Relaxed surfaces of Cd3BeS4 (Pmn21)

Miller indices refer to the conventional cell with roughly a = 7.9 Å, b = 6.8 Å, c = 6.4 Å. A slab's termination, or an adsorbate's site, needn't be the most stable one. Unless it was free, the lattice is the bulk crystal's, which may come from another functional.

A (230) slab (12 Be, 36 Cd and 48 S atoms), relaxed in r2SCAN+rVV10:
96
Lattice="6.4772 0 0 0 27.2952 0 0 0 24.8156" pbc="T T F"
S 3.937 0.353 7.063
S 0.678 2.981 7.173
S 1.219 9.719 7.275
S 3.911 7.504 7.366
S 4.439 14.19 7.377
S 0.684 16.282 7.395
S 3.946 20.708 7.545
S 0.72 23.659 7.589
Cd 6.249 0.766 7.791
Cd 2.995 2.49 7.81
Cd 6.28 7.821 7.908
Be 3.065 9.253 7.914
Cd 3.087 16.174 7.853
Be 6.313 14.563 7.987
Cd 6.239 21.43 7.964
Cd 3.015 22.933 8.035
S 4.027 10.585 9.169
Cd 0.115 10.795 9.255
Cd 3.323 13.024 9.278
S 0.766 13.255 9.279
Be 3.316 19.862 9.35
Cd 3.285 26.695 9.286
Cd 0.062 3.999 9.374
Cd 0.04 17.639 9.402
S 1.176 19.891 9.36
Be 0.079 24.463 9.402
Cd 3.303 6.289 9.485
S 3.986 17.839 9.496
S 4.415 24.452 9.49
S 0.753 26.486 9.501
S 4.009 3.84 9.661
S 0.769 6.404 9.755
S 4.034 20.887 11.102
S 0.787 23.421 11.169
S 4.004 0.793 11.338
S 1.192 2.807 11.317
Be 3.309 2.815 11.397
S 0.761 9.434 11.383
Cd 3.29 9.676 11.436
Cd 0.094 20.942 11.404
Cd 0.054 0.572 11.525
Be 0.07 7.409 11.487
S 4.427 7.427 11.472
Cd 0.031 14.278 11.509
Cd 3.321 23.302 11.471
S 3.987 14.028 11.563
Cd 3.299 16.494 11.574
S 0.765 16.688 11.674
S 4.004 3.776 13.142
Cd 0.061 3.97 13.242
Cd 3.269 6.186 13.307
S 0.748 6.436 13.252
S 1.189 13.037 13.343
Be 3.308 13.055 13.329
Cd 3.293 19.892 13.291
Cd 0.082 24.457 13.344
Cd 0.051 10.788 13.38
S 3.999 11.029 13.432
Be 0.071 17.648 13.419
Cd 3.333 26.816 13.411
S 4.43 17.656 13.498
S 0.766 19.671 13.478
S 4.026 24.338 13.646
S 0.796 26.871 13.713
S 4.007 14.059 15.061
S 0.77 16.624 15.154
S 0.747 2.625 15.32
Cd 0.064 14.174 15.331
S 3.991 21.273 15.315
S 1.176 23.307 15.325
Cd 3.279 2.825 15.413
Cd 3.301 16.465 15.442
Be 3.318 23.296 15.414
Be 0.078 0.602 15.466
S 4.415 0.573 15.456
S 4.005 7.208 15.537
Cd 0.084 7.44 15.537
Cd 0.046 21.063 15.529
Cd 3.354 9.669 15.56
S 0.788 9.879 15.647
Be 3.074 5.901 16.829
Cd 6.254 24.826 16.78
Be 6.304 11.21 16.902
Cd 3.041 12.643 16.907
Cd 3 26.329 16.852
Cd 6.326 4.289 16.963
Cd 6.234 17.974 17.006
Cd 3.011 19.698 17.025
S 3.959 24.1 17.227
S 0.708 27.051 17.271
S 3.922 4.182 17.421
S 1.201 6.273 17.439
S 0.673 12.96 17.449
S 4.458 10.745 17.541
S 3.916 17.483 17.642
S 0.699 20.111 17.752
